Relaxed surfaces of SnZr3O8 (P1)

Miller indices refer to the conventional cell with roughly a = 5.1 Å, b = 5.2 Å, c = 5.3 Å, alpha = 90.0°, beta = 98.5°, gamma = 90.0°. A slab's termination, or an adsorbate's site, needn't be the most stable one. Unless it was free, the lattice is the bulk crystal's, which may come from another functional.

A (1-10) slab (24 O, 3 Sn and 9 Zr atoms), relaxed in r2SCAN with the first 12 atoms held:
36
Lattice="5.4247 0 0 0.5964 7.367 0 0 0 24.3786" pbc="T T F"
O 2.811 6.488 11.061
O 5.538 6.66 11.231
O 1.956 2.304 11.444
Zr 4.385 4.839 11.374
Zr 3.698 0.999 11.536
O 4.652 2.779 11.755
O 0.629 4.681 12.775
Zr 1.696 6.422 12.947
Sn 0.84 2.689 13.081
O 3.329 4.988 13.098
O 2.721 0.491 13.273
O 5.382 0.822 13.318
O 3.049 2.808 7.562
O 5.61 2.926 7.721
O 2.716 5.852 7.946
O 5.341 6.516 7.919
Zr 4.434 1.254 7.958
Zr 4.3 4.633 8.094
O 0.631 0.997 9.236
Zr 1.748 2.765 9.232
Sn 1.504 6.369 9.439
O 3.3 1.224 9.531
O 0.526 4.558 9.671
O 3.348 4.115 9.78
O 2.144 2.866 14.617
O 4.882 2.829 14.874
O 2.055 6.144 14.945
Zr 3.71 1.034 15.029
Zr 3.578 4.607 15.201
O 4.666 6.367 15.216
Zr 1.042 2.659 16.392
Sn 0.824 6.066 16.471
O 5.434 0.746 16.599
O 2.647 1.509 16.654
O 5.125 4.422 16.819
O 2.231 4.459 16.806

A (1-10) slab (40 O, 5 Sn and 15 Zr atoms), relaxed in r2SCAN with the first 24 atoms held:
60
Lattice="5.4247 0 0 0.5964 7.367 0 0 0 31.5005" pbc="T T F"
O 0.629 4.681 12.775
Zr 1.696 6.422 12.947
Sn 0.84 2.689 13.081
O 3.329 4.988 13.098
O 2.721 0.491 13.273
O 5.382 0.822 13.318
O 2.187 2.801 14.622
O 4.914 2.973 14.792
Zr 3.761 1.152 14.935
O 1.928 5.984 15.005
Zr 3.67 4.68 15.097
O 4.625 6.459 15.316
O 5.429 0.995 16.335
Zr 1.071 2.735 16.508
Sn 0.812 6.37 16.642
O 2.704 1.301 16.659
O 2.693 4.171 16.834
O 5.354 4.502 16.879
O 2.159 6.481 18.183
O 4.886 6.654 18.353
Zr 3.733 4.833 18.496
O 1.304 2.298 18.566
Zr 3.045 0.993 18.658
O 4 2.772 18.877
O 3.067 2.81 7.574
O 5.623 2.932 7.725
O 2.719 5.827 7.94
O 5.343 6.512 7.929
Zr 4.451 1.253 7.967
Zr 4.314 4.625 8.117
O 0.673 0.99 9.202
Zr 1.765 2.772 9.228
Sn 1.508 6.36 9.423
O 3.333 1.23 9.548
O 0.542 4.553 9.688
O 3.372 4.117 9.81
O 2.791 6.469 11.056
O 5.534 6.677 11.203
O 1.937 2.293 11.414
Zr 4.4 4.871 11.414
Zr 3.679 1.02 11.565
O 4.642 2.787 11.784
O 5.416 4.662 19.9
Zr 1.06 6.417 20.019
Sn 5.583 2.657 20.17
O 2.722 4.974 20.251
O 2.06 0.549 20.406
O 4.733 0.797 20.426
O 1.451 2.872 21.729
O 4.2 2.823 21.978
O 1.373 6.137 22.028
Zr 3.03 1.054 22.174
Zr 2.909 4.609 22.332
O 3.966 6.388 22.375
Zr 0.36 2.675 23.5
Sn 5.585 6.076 23.57
O 4.778 0.758 23.707
O 1.984 1.548 23.792
O 4.463 4.42 23.92
O 1.559 4.486 23.93
